Relaxed point defects in Ca2MgAsN (P21/m)

Each is one defect in a periodic cell, named by the atoms that it adds and removes. Nearby atoms may have rearranged, and its site needn't be the most stable one. Unless it was free, the lattice is the bulk crystal's, which may come from another functional.

One Ca vacancy (As24Ca47Mg24N24, charge -2), relaxed in r2SCAN:
119
Lattice="2.1424 -11.7264 -7.3106 -2.1424 -11.7264 7.3106 -11.7917 0 -7.8779" pbc="T T T"
Mg -7.445 -12.619 -12.643
Ca -9.553 -14.735 -12.508
Ca -4.926 -12.708 -10.296
As -8.879 -16.641 -10.177
As -8.791 -12.755 -10.054
As -8.792 -8.748 -10.053
Mg -7.213 -14.715 -9.962
Mg -7.254 -10.751 -9.972
N -5.506 -14.713 -8.885
N -5.527 -10.754 -8.895
Ca -10.336 -18.547 -8.075
Ca -10.347 -14.638 -8.104
Ca -10.325 -10.752 -8.082
Ca -10.352 -6.866 -8.106
Ca -10.337 -2.951 -8.077
Ca -3.417 -14.674 -7.798
Ca -3.426 -10.75 -7.8
Ca -6.224 -16.636 -7.372
Ca -6.258 -12.727 -7.398
Ca -6.255 -8.783 -7.4
Ca -6.222 -4.864 -7.367
Ca 0.773 -12.689 -6.955
N -11.046 -20.275 -6.653
N -11.046 -1.224 -6.656
N -11.073 -16.543 -6.574
N -11.06 -12.681 -6.588
N -11.061 -8.821 -6.586
N -11.073 -4.959 -6.577
N -4.11 -16.637 -6.28
N -4.141 -12.739 -6.3
N -4.143 -8.764 -6.298
N -4.111 -4.864 -6.276
Mg -9.352 -16.589 -5.509
Mg -9.357 -12.693 -5.498
Mg -9.357 -8.81 -5.499
Mg -9.352 -4.912 -5.514
As -7.778 -22.474 -5.304
Mg -9.583 -20.602 -5.333
As -7.763 -18.59 -5.278
As -7.711 -14.648 -5.291
Mg -2.42 -12.727 -5.254
As -7.702 -10.749 -5.302
Mg -2.421 -8.777 -5.252
As -7.708 -6.854 -5.293
As -7.768 -2.91 -5.274
Ca -11.697 -18.494 -5.195
Mg -2.393 -16.636 -5.22
Ca -11.716 -14.618 -5.194
Ca -11.723 -10.751 -5.185
Ca -11.714 -6.882 -5.193
Mg -2.395 -4.865 -5.213
As -0.885 -10.751 -5.062
As -0.767 -14.673 -5.028
As -0.77 -6.83 -5.023
Ca -4.756 -18.577 -4.878
Ca -4.751 -14.665 -4.893
Ca -4.727 -10.754 -4.899
Ca -4.751 -6.841 -4.89
Ca -4.757 -2.922 -4.875
Ca -7.074 -20.514 -2.98
Ca -7.015 -16.599 -2.976
Ca -7.047 -12.693 -2.959
Ca -7.046 -8.812 -2.961
Ca -7.012 -4.903 -2.974
As -11.02 -16.588 -2.869
As -11.012 -12.702 -2.874
As -11.012 -8.799 -2.873
Ca 0.102 -12.603 -2.832
Ca 0.103 -8.904 -2.833
Ca -0.061 -16.628 -2.706
Mg -9.378 -6.851 -2.652
Ca -0.064 -4.876 -2.707
As -4.078 -20.519 -2.56
Mg -9.361 -18.513 -2.638
As -4.024 -16.587 -2.56
Mg -9.382 -14.65 -2.645
As -4.069 -12.696 -2.55
Mg -9.419 -10.75 -2.598
As -4.02 -4.916 -2.559
As -4.074 -0.98 -2.559
Mg -2.357 -10.752 -2.47
As -4.071 -8.809 -2.549
Mg -2.354 -14.606 -2.423
Mg -2.355 -6.901 -2.425
Mg -2.442 -22.473 -2.255
Mg -2.427 -18.576 -2.327
Mg -2.427 -2.926 -2.325
N -7.649 -18.513 -1.571
N -7.674 -14.645 -1.563
N -7.688 -10.751 -1.554
N -7.671 -6.857 -1.566
N -0.639 -10.753 -1.375
N -0.699 -18.529 -1.306
N -0.655 -14.625 -1.338
N -0.658 -6.88 -1.338
N -0.697 -2.974 -1.309
N -0.719 -22.473 -1.198
Ca -5.559 -18.553 -0.485
Ca -5.543 -14.632 -0.475
Ca -5.561 -10.752 -0.476
Ca -12.623 -10.749 -0.46
Ca -5.543 -6.869 -0.476
Ca -8.412 -12.701 -0.036
Ca -8.414 -8.799 -0.039
Ca -1.356 -12.693 0.125
Ca -1.354 -8.812 0.124
Ca -1.387 -16.581 0.183
Ca -1.388 -4.924 0.182
Ca -1.371 -20.537 0.357
N -6.258 -12.693 1.039
N -6.26 -8.809 1.038
Mg -4.535 -12.687 2.11
Mg -4.535 -8.811 2.107
As -2.889 -14.64 2.273
As -2.88 -10.748 2.328
As -2.889 -6.862 2.27
Ca -6.916 -10.749 2.437
Ca -2.204 -12.686 4.719
Ca -2.202 -8.812 4.717
